Relaxed structures from a DFT study of these cases:
- an O vacancy with added 2 H near the interface of amorphous Al2O3 on amorphous InGa3Zn2O8
- an O vacancy near the interface of amorphous Al2O3 on amorphous InGa3Zn2O8

They can include metastable forms and reference structures, such as a clean host or a free molecule. Learned potentials proposed many of the starting structures, and made any amorphous part.

A periodic cell (Al52Ga30H2In10O157Zn20), relaxed in r2SCAN:
271
Lattice="11 0 0 0 11 0 0 0 25.3497" pbc="T T T"
Ga 8.365 3.904 0.219
O 7.861 9.386 0.237
O 0.292 9.921 0.281
In 2.506 3.908 0.436
Zn 7.575 0.346 0.701
Zn 3.613 0.689 0.683
O 5.606 7.197 0.744
Ga 9.589 9.102 0.927
Ga 5.536 5.234 0.957
Ga 3.437 7.345 0.994
O 5.774 3.199 1.198
O 3.679 5.473 1.166
O 8.958 5.46 1.159
O 1.517 7.74 1.205
In 10.991 6.196 1.262
O 8.987 2.822 1.599
O 2.992 2.298 1.678
Zn 10.927 2.867 1.704
O 3.303 10.11 1.72
O 0.377 0.989 1.772
Zn 1.449 9.733 1.9
O 8.999 10.572 2.118
O 6.271 0.354 2.162
O 0.794 4.458 2.328
O 9.873 7.81 2.334
Ga 6.046 2.1 2.604
O 6.015 5.501 2.79
Zn 8.314 6.422 2.755
O 3.936 7.823 2.769
O 7.262 8.002 3.087
Ga 10.298 0.373 3.169
Zn 8.69 3.715 3.242
Ga 5.629 7.281 3.304
Ga 3.866 9.854 3.438
In 7.293 10.018 3.441
Ga 2.828 2.001 3.454
O 0.401 9.837 3.614
O 4.654 2.533 3.855
O 7.309 2.467 3.895
Zn 4.777 4.566 3.885
O 0.961 6.706 3.853
Ga 10.74 8.072 3.954
O 2.888 0.335 4.132
Ga 1.276 4.802 4.08
O 10.046 1.863 4.282
O 8.735 5.261 4.292
Zn 2.807 7.12 4.288
O 5.433 9.748 4.387
O 1.773 2.941 4.588
O 3.12 5.204 4.677
O 8.696 10.679 4.871
O 2.965 8.888 5.022
O 5.177 7.196 5.141
Zn 1.64 10.333 5.142
Ga 8.335 1.532 5.165
Ga 5.487 2.443 5.552
O 5.913 4.244 5.598
O 10.094 8 5.643
O 0.542 4.708 5.828
Zn 10.709 2.92 5.874
O 6.656 1.109 6
Ga 4.622 8.814 5.953
In 7.824 4.991 6.192
Zn 4.819 5.825 6.385
O 8.747 2.886 6.456
In 2.457 3.84 6.529
Zn 10.789 6.334 6.623
In 9.172 9.566 6.643
O 4.069 2.407 6.751
O 0.702 10.262 6.762
O 4.553 10.408 6.979
O 7.145 9.155 7.212
Ga 6.338 10.794 7.269
O 0.972 2.488 7.448
O 9.194 5.772 7.469
O 6.333 5.979 7.62
O 1.355 7.041 7.558
O 3.684 5.037 7.749
Zn 1.538 0.64 7.786
O 4.251 8.022 7.766
O 8.987 0.282 7.896
Ga 0.943 8.751 7.876
In 8.105 2.178 8.437
Ga 4.49 1.879 8.457
O 10.155 8.925 8.512
O 6.181 1.121 8.609
Zn 2.964 6.678 8.708
Ga 3.91 9.759 8.678
In 6.209 7.778 8.751
O 3.199 0.682 8.895
Ga 5.463 4.787 8.92
O 7.125 3.94 9.053
O 2.124 9.403 9.095
Ga 0.365 2.73 9.239
Zn 8.812 5.091 9.217
O 9.65 3.226 9.481
O 0.357 0.827 9.609
Ga 9.731 10.833 9.605
O 4.532 3.214 9.731
O 5.527 9.642 9.659
O 1.631 3.951 9.822
O 4.866 6.244 9.928
O 7.802 7.205 9.944
Ga 9.503 7.867 9.9
O 10.162 6.224 10.272
Zn 2.021 0.082 10.437
Zn 6.504 0.122 10.434
O 8.383 0.905 10.365
O 2.314 6.887 10.691
Ga 3.064 3.325 10.854
O 9.73 9.431 10.942
In 0.806 5.419 11.144
H 5.899 2.378 11.169
O 2.321 1.788 11.545
O 3.058 9.912 11.518
O 6.232 1.611 11.664
In 8.934 2.508 11.709
Zn 7.709 6.186 11.679
Ga 4.283 6.347 11.716
O 10.749 3.656 11.95
Ga 2.235 8.36 11.882
O 3.518 4.621 12.086
O 7.909 4.358 12.173
O 5.971 6.84 12.35
O 10.233 1.085 12.747
Ga 0.984 1.568 12.842
O 0.592 8.3 12.843
Ga 9.772 9.047 12.753
Zn 3.544 0.147 12.928
O 8.483 7.68 12.921
O 3.431 7.471 13.024
O 0.84 5.604 13.271
Ga 5.348 1.567 13.401
Ga 6.707 8.126 13.456
O 1.683 0.035 13.596
Al 10.943 4.143 13.626
O 6.684 9.937 13.585
O 8.198 2.253 13.808
O 5.737 3.35 13.822
Al 7.465 3.895 13.838
Zn 4 4.1 13.886
O 1.143 2.921 14.072
Al 0.744 7.092 14.139
O 9.674 10.023 14.296
Ga 9.434 1.025 14.546
O 9.585 4.503 14.691
Al 3.712 7.55 14.83
H 5.966 1.155 14.944
O 7.282 5.403 14.877
O 5.741 7.627 15.047
O 4.108 5.733 15.056
O 10.338 7.252 15.128
O 3.319 9.376 15.063
Al 6.706 10.72 15.127
Al 1.891 10.498 15.229
O 2.014 6.93 15.313
Al 8.887 6.208 15.436
O 3.049 3.559 15.606
Al 5.768 5.897 15.735
Al 9.909 8.932 15.702
Al 2.315 5.255 15.814
O 8.172 0.307 15.93
O 10.487 2.036 15.874
Al 1.359 2.571 15.851
O 8.307 8.128 15.944
O 2.198 1.009 16.074
O 0.563 9.647 16.094
O 0.756 4.384 16.26
Al 9.808 3.681 16.421
O 5.8 9.834 16.358
Al 6.702 8.266 16.684
Al 4.115 9.439 16.671
O 5.627 4.369 16.793
O 8.052 2.94 16.898
O 8.975 5.262 16.987
O 4.07 7.706 16.953
Al 4.059 3.716 17.058
O 6.678 6.505 17.231
Al 7.977 1.26 17.436
Al 7.315 4.504 17.383
O 2.857 5.198 17.584
O 2.913 10.221 17.601
O 4.21 2.194 17.822
O 1.544 2.576 17.834
Al 1.118 9.604 17.831
Al 2.664 1.04 17.947
Al 2.986 7.01 18.147
O 1.499 7.926 18.227
O 6.515 0.685 18.283
O 10.298 3.496 18.264
Al 1.131 4.343 18.262
O 10.332 9.135 18.349
O 6.98 8.686 18.404
O 9.368 0.855 18.503
O 0.95 0.244 18.611
Al 10.927 1.836 18.6
O 0.179 5.777 18.61
Al 7.33 6.967 18.916
Al 9.491 5.115 18.997
Al 10.813 7.475 19.023
O 7.575 4.808 19.11
Al 5.165 1.612 19.246
O 9.054 6.912 19.169
Al 6.45 10.16 19.372
Al 9.507 10.297 19.413
O 3.453 0.89 19.685
O 4.831 9.374 19.675
O 3.575 6.806 19.764
O 1.953 4.281 20.02
O 6.014 2.975 20.138
O 6.075 6.524 20.097
O 0.527 1.929 20.294
O 8.002 10.114 20.268
Al 1.048 0.179 20.511
Al 6.251 4.768 20.515
O 5.815 0.529 20.624
O 2.134 9.731 20.584
O 9.865 4.731 20.711
O 0.259 7.508 20.735
Al 5.009 7.866 20.678
Al 3.816 10.435 20.697
Al 3.01 5.516 20.803
O 10.474 10.426 20.85
Al 1.403 3.078 21.231
O 4.449 4.655 21.381
Al 6.644 1.884 21.475
Al 0.131 5.838 21.576
Al 1.789 8.164 21.566
O 6.31 8.605 21.708
O 1.902 6.271 21.937
O 3.665 8.244 21.887
Al 7.683 9.592 21.931
O 8.324 2.376 21.974
O 7.263 4.921 22.041
O 2.787 2.481 22.233
Al 8.937 4.234 22.159
O 1.123 0.413 22.303
O 0.538 4.025 22.408
O 4.004 10.942 22.484
Al 10.706 10.212 22.636
Al 4.212 3.449 22.661
O 5.704 2.512 22.847
O 9.872 6.044 22.818
O 9.178 9.075 22.752
O 7.192 0.117 22.888
Al 2.591 0.866 23.055
O 0.895 8.85 23.062
O 5.068 6.415 23.443
Al 8.522 1.387 23.465
Al 6.644 5.8 23.458
Al 4.288 7.943 23.489
Al 5.463 10.816 23.532
Al 9.319 7.492 23.575
O 10.028 0.511 23.898
O 9.328 3.764 23.937
Al 0.092 4 24.077
O 7.649 7.132 24.07
O 5.435 9.171 24.194
O 4.093 3.524 24.424
O 2.953 8.027 24.639
O 2.169 0.596 24.71
Al 5.751 2.626 24.761
O 6.694 4.6 24.829
Al 1.131 8.406 24.799
O 5.164 0.899 24.889
O 7.579 1.95 24.87
O 0.971 5.197 25.01
O 10.339 7.724 25.014
O 0.566 2.627 25.096
Al 6.642 8.217 25.091
Al 0.459 0.78 25.242

A periodic cell (Al52Ga30H2In10O157Zn20, charge +4), relaxed in r2SCAN:
271
Lattice="11 0 0 0 11 0 0 0 25.3497" pbc="T T T"
Ga 8.294 3.919 0.248
O 7.881 9.414 0.194
O 0.293 9.917 0.305
In 2.518 3.868 0.412
O 5.493 7.131 0.384
Zn 7.519 0.344 0.659
Zn 3.645 0.656 0.685
Ga 5.526 5.233 0.905
Ga 9.584 9.116 0.933
Ga 3.416 7.293 0.99
O 8.901 5.499 1.076
O 5.881 3.245 1.174
O 3.669 5.426 1.172
O 1.515 7.719 1.21
In 10.963 6.195 1.259
O 8.963 2.865 1.641
O 3.039 2.281 1.666
Zn 10.897 2.889 1.706
O 3.282 10.112 1.749
O 0.392 1.022 1.77
Zn 1.445 9.657 1.928
O 8.973 10.568 2.147
O 6.256 0.374 2.16
O 0.752 4.478 2.328
O 9.824 7.8 2.318
Ga 6.006 2.115 2.59
O 5.99 5.552 2.731
Zn 8.245 6.436 2.688
O 3.947 7.793 2.735
O 7.169 8.047 2.892
Ga 10.309 0.383 3.119
Zn 8.606 3.729 3.275
Ga 2.784 2.001 3.439
Ga 5.607 7.296 3.367
In 7.264 10.023 3.436
Ga 3.84 9.911 3.465
O 0.339 9.813 3.599
O 4.612 2.564 3.825
Zn 4.707 4.608 3.806
O 0.86 6.717 3.882
O 7.219 2.464 3.956
Ga 10.62 8.073 3.977
Ga 1.223 4.82 4.076
O 2.818 0.353 4.17
Zn 2.714 7.146 4.19
O 9.984 1.798 4.282
O 8.649 5.309 4.271
O 5.405 9.779 4.411
O 1.72 2.952 4.563
O 3.073 5.246 4.652
O 2.921 8.886 4.972
O 8.514 10.664 5.022
Zn 1.548 10.295 5.122
Ga 8.283 1.523 5.173
O 5.238 7.217 5.181
Ga 5.458 2.506 5.514
O 5.835 4.314 5.562
O 9.936 7.998 5.654
Zn 10.681 2.88 5.813
O 0.472 4.678 5.823
Ga 4.559 8.803 5.936
O 6.637 1.264 6.22
In 7.722 5.063 6.154
O 8.743 2.882 6.449
Zn 4.692 5.85 6.369
In 2.379 3.83 6.504
Zn 10.661 6.3 6.554
O 4.002 2.42 6.686
O 0.463 10.251 6.689
In 9.029 9.564 6.753
O 4.42 10.407 6.955
O 6.998 9.176 7.262
Ga 6.188 10.805 7.282
O 0.865 2.399 7.452
O 9.1 5.736 7.488
O 1.224 7.007 7.484
Zn 1.49 0.555 7.636
O 6.221 5.978 7.649
O 3.567 5.049 7.733
O 4.098 7.97 7.706
Ga 0.723 8.691 7.78
O 8.724 0.254 8.33
In 7.902 2.21 8.301
Ga 4.331 1.875 8.394
O 9.992 8.778 8.502
Ga 3.706 9.681 8.586
O 6.007 1.081 8.705
Zn 2.766 6.643 8.672
O 3.023 0.702 8.847
In 6.069 7.771 8.753
Ga 5.33 4.783 8.89
O 1.901 9.481 8.904
O 7.015 3.927 9.047
Ga 0.258 2.653 9.206
Zn 8.684 5.006 9.179
O 9.507 3.101 9.572
O 4.406 3.24 9.617
O 5.222 9.52 9.649
O 1.476 3.913 9.829
Ga 9.342 7.86 9.938
O 0.082 0.892 9.953
O 4.737 6.229 9.963
Ga 9.451 10.91 9.998
O 7.594 7.397 10.112
Zn 1.773 0.001 10.315
Zn 5.92 0.107 10.388
O 9.805 6.136 10.473
O 1.904 6.891 10.583
Ga 2.989 3.321 10.761
O 8.039 0.741 11.115
O 9.738 9.39 11.066
In 0.601 5.384 11.184
O 2.815 9.803 11.34
O 2.472 1.716 11.51
In 9.181 2.585 11.687
Zn 7.894 6.118 11.677
Ga 4.412 6.207 11.762
Ga 2.086 8.245 11.829
O 5.375 0.727 12.121
O 10.996 3.55 12.108
O 3.538 4.532 12.073
O 8.055 4.264 12.233
Zn 3.621 0.117 12.492
O 6.072 6.521 12.544
Ga 7.054 0.596 12.796
Ga 1.122 1.579 12.793
O 3.489 7.467 12.829
O 10.342 1.129 12.933
Ga 9.817 9.035 12.91
O 8.529 7.681 13.001
O 0.586 8.351 13.063
O 0.605 5.697 13.357
Ga 6.77 7.97 13.464
O 1.99 0.116 13.564
O 7.956 1.916 13.74
O 6.928 9.919 13.71
Zn 3.662 3.855 13.825
Al 7.871 3.925 13.945
Al 0.176 4.08 13.856
O 1.534 2.885 14.033
O 5.933 3.798 14.199
Al 0.595 7.116 14.357
O 9.623 10.017 14.517
O 9.572 3.822 14.576
Al 3.705 7.512 14.607
Ga 9.584 1.046 14.673
O 4.032 5.707 14.849
H 5.853 3.124 14.888
O 7.598 5.541 14.874
O 5.741 7.508 15.017
Al 5.804 5.554 15.13
O 3.462 9.288 15.053
Al 2.122 10.536 15.179
O 2.055 6.982 15.316
Al 7.452 10.007 15.409
O 10.256 7.37 15.483
O 3.205 3.575 15.715
Al 2.395 5.302 15.825
Al 1.567 2.557 15.86
O 0.788 4.388 15.856
O 8.257 0.423 16.01
O 10.702 1.948 15.98
Al 8.639 6.627 15.959
O 2.445 1.024 16.08
O 8.15 8.496 16.063
Al 10.109 9.078 16.088
O 0.807 9.717 16.06
Al 9.943 3.667 16.393
O 5.93 9.838 16.402
Al 4.231 9.432 16.635
O 5.708 4.535 16.722
O 8.131 3.021 16.834
O 9.19 5.234 16.952
Al 6.359 8.084 16.954
Al 4.176 3.833 17.175
O 7.153 6.502 17.212
O 4.455 7.766 17.221
Al 7.42 4.608 17.341
H 6.143 0.231 17.417
Al 8.093 1.399 17.464
O 2.933 5.255 17.607
O 3.097 10.245 17.596
O 1.676 2.652 17.788
Al 1.359 9.648 17.8
Al 2.811 1.075 17.971
O 4.292 2.319 17.97
O 6.5 0.867 18.075
O 10.371 9.158 18.079
O 10.445 3.506 18.218
O 1.665 7.961 18.218
Al 3.195 7.066 18.289
O 1.06 0.268 18.529
O 9.446 0.895 18.491
Al 0.032 1.831 18.509
Al 1.297 4.319 18.47
O 0.347 5.768 18.529
O 6.951 8.559 18.572
Al 9.637 5.104 18.932
Al 7.486 6.889 19.04
Al 10.982 7.452 18.969
O 7.708 4.801 19.088
O 9.229 6.924 19.092
Al 9.58 10.302 19.338
Al 5.206 1.577 19.356
O 3.527 0.802 19.712
O 4.754 9.169 19.77
O 3.632 6.719 19.923
Al 6.44 9.723 19.862
O 2.015 4.244 20.131
O 6.152 6.417 20.116
O 0.601 1.928 20.215
O 6.176 2.872 20.182
O 8.142 10.133 20.255
Al 1.109 0.184 20.453
O 5.966 0.422 20.526
Al 6.35 4.658 20.532
O 2.083 9.678 20.494
O 9.978 4.768 20.654
O 0.348 7.469 20.697
Al 3.764 10.25 20.746
O 10.562 10.383 20.768
Al 5.056 7.656 20.929
Al 3.074 5.442 20.956
Al 1.399 3.007 21.296
O 4.525 4.526 21.392
Al 6.817 1.713 21.534
O 6.5 8.735 21.457
Al 0.19 5.835 21.595
Al 1.808 8.168 21.59
O 8.464 2.401 21.94
O 3.632 8.428 21.939
O 7.362 4.897 22.022
O 1.943 6.259 22.025
Al 7.856 9.699 21.973
Al 9.043 4.248 22.11
O 1.174 0.429 22.235
O 2.795 2.461 22.269
O 0.492 3.972 22.42
O 4.054 10.985 22.447
Al 4.284 3.32 22.648
Al 10.777 10.249 22.61
O 7.219 0.184 22.802
O 5.764 2.388 22.837
O 9.893 5.998 22.823
O 5.208 6.689 22.799
O 9.287 9.098 22.775
Al 2.623 0.837 23.053
O 0.931 8.875 23.062
Al 6.654 5.855 23.34
Al 4.288 8.021 23.521
Al 5.517 10.91 23.492
Al 8.806 1.741 23.568
Al 9.36 7.482 23.569
O 10.139 0.588 23.895
O 9.357 3.624 23.952
O 7.655 7.182 23.973
Al 0.119 3.991 24.11
O 5.507 9.225 24.082
O 4.153 3.523 24.398
O 2.954 7.985 24.64
O 2.202 0.549 24.699
Al 5.796 2.625 24.747
O 6.65 4.654 24.719
Al 1.129 8.404 24.806
O 5.22 0.896 24.924
O 7.615 1.991 24.878
O 0.979 5.206 25.011
O 10.357 7.716 25.008
Al 6.672 8.256 25.027
O 0.639 2.631 25.115
Al 0.513 0.772 25.267

A periodic cell (Al52Ga30H2In10O157Zn20, charge +4), relaxed in r2SCAN:
271
Lattice="11 0 0 0 11 0 0 0 25.3497" pbc="T T T"
Ga 8.305 3.913 0.235
O 7.886 9.411 0.191
O 0.301 9.915 0.3
In 2.522 3.868 0.409
O 5.501 7.122 0.384
Zn 7.53 0.345 0.661
Zn 3.652 0.658 0.689
Ga 5.53 5.226 0.903
Ga 9.59 9.116 0.928
Ga 3.425 7.288 0.988
O 8.908 5.496 1.062
O 5.881 3.241 1.172
O 3.674 5.422 1.176
O 1.523 7.717 1.21
In 10.968 6.195 1.258
O 8.972 2.861 1.629
O 3.043 2.283 1.666
Zn 10.905 2.888 1.701
O 3.288 10.112 1.748
O 0.399 1.021 1.767
Zn 1.451 9.656 1.925
O 8.977 10.569 2.142
O 6.26 0.372 2.156
O 0.753 4.479 2.325
O 9.827 7.801 2.316
Ga 6.005 2.112 2.587
O 5.995 5.549 2.729
Zn 8.246 6.439 2.667
O 3.953 7.791 2.732
O 7.169 8.047 2.882
Ga 10.315 0.382 3.114
Zn 8.611 3.73 3.258
Ga 2.784 1.999 3.437
Ga 5.612 7.292 3.365
In 7.269 10.021 3.433
Ga 3.843 9.912 3.464
O 0.341 9.812 3.594
O 4.613 2.561 3.824
Zn 4.704 4.606 3.796
O 7.224 2.468 3.943
O 0.86 6.72 3.881
Ga 10.618 8.074 3.978
Ga 1.223 4.824 4.072
O 2.816 0.352 4.169
O 8.657 5.314 4.246
Zn 2.715 7.147 4.18
O 9.988 1.799 4.272
O 5.41 9.78 4.407
O 1.719 2.954 4.558
O 3.074 5.249 4.643
O 2.927 8.885 4.967
O 8.517 10.667 5.018
Zn 1.548 10.287 5.118
Ga 8.285 1.526 5.158
O 5.251 7.217 5.18
Ga 5.456 2.509 5.513
O 5.834 4.317 5.552
O 9.944 8.008 5.66
Zn 10.685 2.882 5.8
O 0.473 4.681 5.818
Ga 4.568 8.804 5.931
In 7.719 5.074 6.12
O 6.643 1.271 6.215
O 8.741 2.896 6.423
Zn 4.691 5.851 6.368
In 2.381 3.833 6.495
Zn 10.667 6.302 6.553
O 4.003 2.425 6.685
O 0.457 10.249 6.682
In 9.028 9.574 6.758
O 4.419 10.413 6.943
O 6.995 9.184 7.253
Ga 6.184 10.815 7.281
O 0.877 2.395 7.431
O 9.083 5.758 7.454
O 1.216 7.004 7.51
Zn 1.501 0.55 7.617
O 3.562 5.048 7.723
O 6.213 5.97 7.656
O 4.099 7.974 7.696
Ga 0.714 8.692 7.783
O 8.709 0.272 8.33
In 7.892 2.234 8.269
Ga 4.32 1.896 8.401
O 9.992 8.813 8.529
Ga 3.707 9.687 8.573
O 6 1.103 8.692
Zn 2.772 6.641 8.687
In 6.06 7.774 8.744
O 3.022 0.709 8.841
Ga 5.315 4.787 8.9
O 1.902 9.497 8.883
O 7.008 3.933 9.08
Ga 0.274 2.662 9.18
Zn 8.633 5.08 9.153
O 9.52 3.142 9.488
O 4.393 3.248 9.636
O 5.227 9.536 9.63
O 1.479 3.914 9.832
O 0.071 0.908 9.95
O 4.673 6.231 9.95
Ga 9.341 7.881 9.962
Ga 9.439 10.921 9.998
O 7.603 7.36 10.059
Zn 1.767 0.001 10.296
Zn 5.905 0.132 10.372
O 9.798 6.147 10.467
O 1.878 6.91 10.601
Ga 2.981 3.334 10.797
O 8.016 0.789 11.105
O 9.69 9.414 11.099
In 0.59 5.39 11.177
O 2.802 9.795 11.325
O 2.462 1.708 11.508
In 9.15 2.651 11.547
Zn 7.881 6.117 11.678
Ga 4.371 6.206 11.764
Ga 2.063 8.255 11.859
O 5.356 0.719 12.109
O 10.951 3.572 12.084
O 3.492 4.538 12.117
O 8.052 4.256 12.234
O 6.056 6.601 12.433
Zn 3.608 0.099 12.486
Ga 7.032 0.578 12.787
O 10.284 1.123 12.834
Ga 1.099 1.528 12.756
O 3.459 7.46 12.851
O 8.511 7.672 12.999
Ga 9.767 9.049 12.958
O 0.547 8.372 13.091
O 0.529 5.694 13.359
Ga 6.742 7.966 13.446
O 1.955 0.069 13.539
O 6.941 9.915 13.692
O 7.839 1.875 13.829
Zn 4.039 3.823 13.829
Al 0.132 4.073 13.842
Al 7.681 3.906 13.925
O 1.325 2.77 14.067
O 5.91 3.97 14.129
Al 0.581 7.107 14.356
Ga 9.607 1.586 14.483
O 9.514 3.627 14.568
Al 3.709 7.498 14.633
O 9.49 9.97 14.616
O 7.646 5.529 14.899
O 4.029 5.722 14.916
O 5.761 7.488 14.998
O 3.471 9.29 15.044
Al 5.819 5.498 15.124
Al 2.108 10.511 15.161
O 2.036 6.967 15.305
Al 7.622 9.955 15.342
O 10.265 7.315 15.508
O 3.169 3.545 15.647
Al 1.559 2.54 15.846
O 0.74 4.363 15.837
Al 2.396 5.269 15.767
Al 8.637 6.597 15.981
O 2.405 0.995 16.072
O 10.621 1.891 16.059
O 8.16 8.433 16.106
Al 10.144 8.998 16.117
O 0.815 9.678 16.062
O 8.321 0.334 16.299
H 9.294 0.338 16.342
O 6.003 9.852 16.352
Al 9.935 3.648 16.462
Al 4.286 9.464 16.602
O 5.701 4.537 16.763
O 8.114 2.995 16.925
Al 6.395 8.09 16.936
O 9.186 5.205 16.972
Al 4.178 3.782 17.099
O 7.155 6.49 17.244
O 4.473 7.791 17.198
H 6.16 0.166 17.415
Al 7.396 4.606 17.367
O 2.912 5.224 17.571
O 3.131 10.245 17.588
Al 8.017 1.46 17.7
O 1.659 2.639 17.773
Al 1.398 9.635 17.8
Al 2.801 1.061 17.959
O 4.264 2.295 17.962
O 6.437 0.803 18.123
O 10.371 9.15 18.085
Al 3.215 7.05 18.246
O 1.675 7.946 18.213
O 10.447 3.493 18.255
O 1.061 0.252 18.528
Al 0.048 1.83 18.548
Al 1.333 4.329 18.451
O 0.348 5.754 18.536
O 9.446 0.911 18.583
O 6.961 8.572 18.574
Al 9.64 5.095 18.955
Al 7.492 6.903 19.045
Al 10.996 7.436 18.976
O 7.719 4.786 19.114
O 9.237 6.917 19.101
Al 5.154 1.563 19.378
Al 9.592 10.278 19.366
O 3.492 0.791 19.732
O 4.76 9.168 19.771
O 3.648 6.709 19.888
Al 6.441 9.731 19.864
O 2.037 4.232 20.117
O 6.166 6.418 20.123
O 0.628 1.911 20.237
O 6.18 2.854 20.161
O 8.142 10.149 20.27
Al 1.133 0.167 20.461
Al 6.358 4.652 20.522
O 2.088 9.653 20.486
O 5.943 0.419 20.554
O 9.987 4.755 20.672
O 0.351 7.455 20.704
Al 3.766 10.228 20.762
O 10.582 10.364 20.78
Al 3.093 5.44 20.93
Al 5.063 7.654 20.915
Al 1.427 3.009 21.294
O 4.537 4.517 21.379
Al 6.81 1.708 21.538
O 6.504 8.733 21.46
Al 0.206 5.818 21.607
Al 1.814 8.151 21.588
O 8.461 2.391 21.933
O 3.642 8.42 21.932
O 7.361 4.888 22.023
O 1.966 6.252 22.009
Al 7.858 9.694 21.984
Al 9.036 4.239 22.112
O 1.195 0.403 22.245
O 2.813 2.45 22.27
O 0.536 3.981 22.423
O 4.058 10.969 22.46
Al 4.291 3.327 22.649
Al 10.789 10.235 22.617
O 7.227 0.182 22.814
O 5.768 2.393 22.836
O 9.908 5.987 22.836
O 5.211 6.678 22.801
O 9.292 9.09 22.778
Al 2.635 0.832 23.061
O 0.938 8.855 23.062
Al 6.657 5.849 23.339
Al 4.296 8.013 23.517
Al 5.523 10.901 23.5
Al 8.805 1.724 23.559
Al 9.368 7.474 23.572
O 10.145 0.581 23.891
O 9.368 3.612 23.937
O 7.662 7.175 23.971
Al 0.127 3.994 24.104
O 5.514 9.216 24.084
O 4.16 3.531 24.398
O 2.962 7.979 24.638
O 2.21 0.553 24.706
Al 5.802 2.626 24.746
O 6.658 4.647 24.717
Al 1.137 8.396 24.807
O 5.224 0.897 24.922
O 7.621 1.99 24.874
O 0.985 5.207 25.011
O 10.362 7.714 25.012
Al 6.679 8.249 25.029
O 0.643 2.632 25.11
Al 0.518 0.772 25.265
